Relaxed surfaces of YPaO4 (C2/m)

Miller indices refer to the conventional cell with roughly a = 6.6 Å, b = 11.4 Å, c = 12.6 Å, beta = 100.0°. A slab's termination, or an adsorbate's site, needn't be the most stable one. Unless it was free, the lattice is the bulk crystal's, which may come from another functional.

A (001) slab with H2O added as an adsorbate (H2O25Pa6Y6), relaxed in r2SCAN with the first 12 atoms held:
39
Lattice="6.5764 0 0 3.2882 5.6996 0 0 0 26.43" pbc="T T F"
O 1.216 0.003 6.55
O 4.315 1.983 6.542
O 7.601 3.72 6.542
Pa 2.181 1.914 7.346
Pa 5.469 3.788 7.347
Y 5.483 0.002 7.39
O 6.583 1.927 8.032
O 3.295 3.776 8.031
O 3.267 0.003 8.077
O 2.205 1.87 9.52
O 5.493 3.833 9.519
O 5.432 0.001 9.607
Y 6.56 1.894 10.437
Y 3.27 3.808 10.436
Pa 3.344 0.002 10.456
O 4.336 1.845 11.152
O 7.641 3.87 11.177
O 4.445 5.69 11.186
O 3.211 0.013 12.734
O 6.632 1.858 12.737
O 3.362 3.834 12.796
Pa 1.018 0.001 13.482
Y 4.429 1.884 13.466
Y 7.717 3.824 13.488
O 5.533 0.036 14.268
O 2.111 1.805 14.431
O 5.581 3.853 14.431
O 4.336 2.01 15.823
O 4.31 5.564 15.934
O 7.865 3.811 15.988
Y 5.399 0.166 16.64
Pa 2.192 1.899 16.589
Pa 5.54 3.81 16.571
O 3.137 0.061 17.303
O 6.629 2.056 17.309
O 3.594 3.338 17.781
H 3.166 4.131 18.392
O 9.071 5.24 18.733
H 9.244 5.679 19.565

A (001) slab with H2O added as an adsorbate (H2O25Pa6Y6), relaxed in r2SCAN with the first 12 atoms held:
39
Lattice="6.5764 0 0 3.2882 5.6996 0 0 0 26.43" pbc="T T F"
O 1.216 0.003 6.55
O 4.315 1.983 6.542
O 7.601 3.72 6.542
Pa 2.181 1.914 7.346
Pa 5.469 3.788 7.347
Y 5.483 0.002 7.39
O 6.583 1.927 8.032
O 3.295 3.776 8.031
O 3.267 0.003 8.077
O 2.205 1.87 9.52
O 5.493 3.833 9.519
O 5.432 0.001 9.607
Y 6.558 1.895 10.44
Y 3.269 3.808 10.44
Pa 3.343 0.002 10.455
O 1.166 0 11.181
O 4.338 1.841 11.162
O 7.629 3.865 11.17
O 3.211 0.005 12.746
O 6.634 1.852 12.758
O 3.35 3.849 12.769
Pa 1.03 0.002 13.479
Y 4.418 1.887 13.478
Y 7.706 3.817 13.486
O 5.536 0.007 14.296
O 2.175 1.855 14.418
O 5.499 3.842 14.419
O 4.398 1.927 15.873
O 7.725 3.794 15.92
O 4.368 5.679 15.878
Y 5.449 0.043 16.59
Pa 2.218 1.909 16.578
Pa 5.512 3.789 16.575
O 3.143 0.023 17.357
O 6.669 2.03 17.409
O 3.441 3.616 17.49
H 3.021 4.714 18.858
O 9.058 5.514 19.043
H 6.377 0.535 19.245

A (001) slab with H2O added as an adsorbate (H2O25Pa6Y6), relaxed in r2SCAN with the first 12 atoms held:
39
Lattice="6.5764 0 0 3.2882 5.6996 0 0 0 26.43" pbc="T T F"
O 1.216 0.003 6.55
O 4.315 1.983 6.542
O 7.601 3.72 6.542
Pa 2.181 1.914 7.346
Pa 5.469 3.788 7.347
Y 5.483 0.002 7.39
O 6.583 1.927 8.032
O 3.295 3.776 8.031
O 3.267 0.003 8.077
O 2.205 1.87 9.52
O 5.493 3.833 9.519
O 5.432 0.001 9.607
Y 6.557 1.895 10.442
Y 3.267 3.808 10.441
Pa 3.345 0.003 10.453
O 1.176 0 11.179
O 4.338 1.844 11.166
O 7.618 3.862 11.17
O 3.219 0.01 12.752
O 6.631 1.837 12.763
O 3.333 3.862 12.754
Y 4.412 1.904 13.484
Y 7.687 3.811 13.491
Pa 4.336 5.694 13.475
O 8.829 5.695 14.33
O 2.183 1.884 14.415
O 5.457 3.839 14.39
O 4.406 1.942 15.895
O 7.612 3.794 15.916
O 4.439 5.691 15.867
Y 5.486 0.009 16.538
Pa 2.209 1.917 16.58
Pa 5.475 3.777 16.597
O 3.312 3.724 17.35
O 3.215 0.094 17.433
O 6.675 1.94 17.409
H 6.29 4.768 19.017
O 5.794 3.945 19.203
H 6.44 3.233 19.294
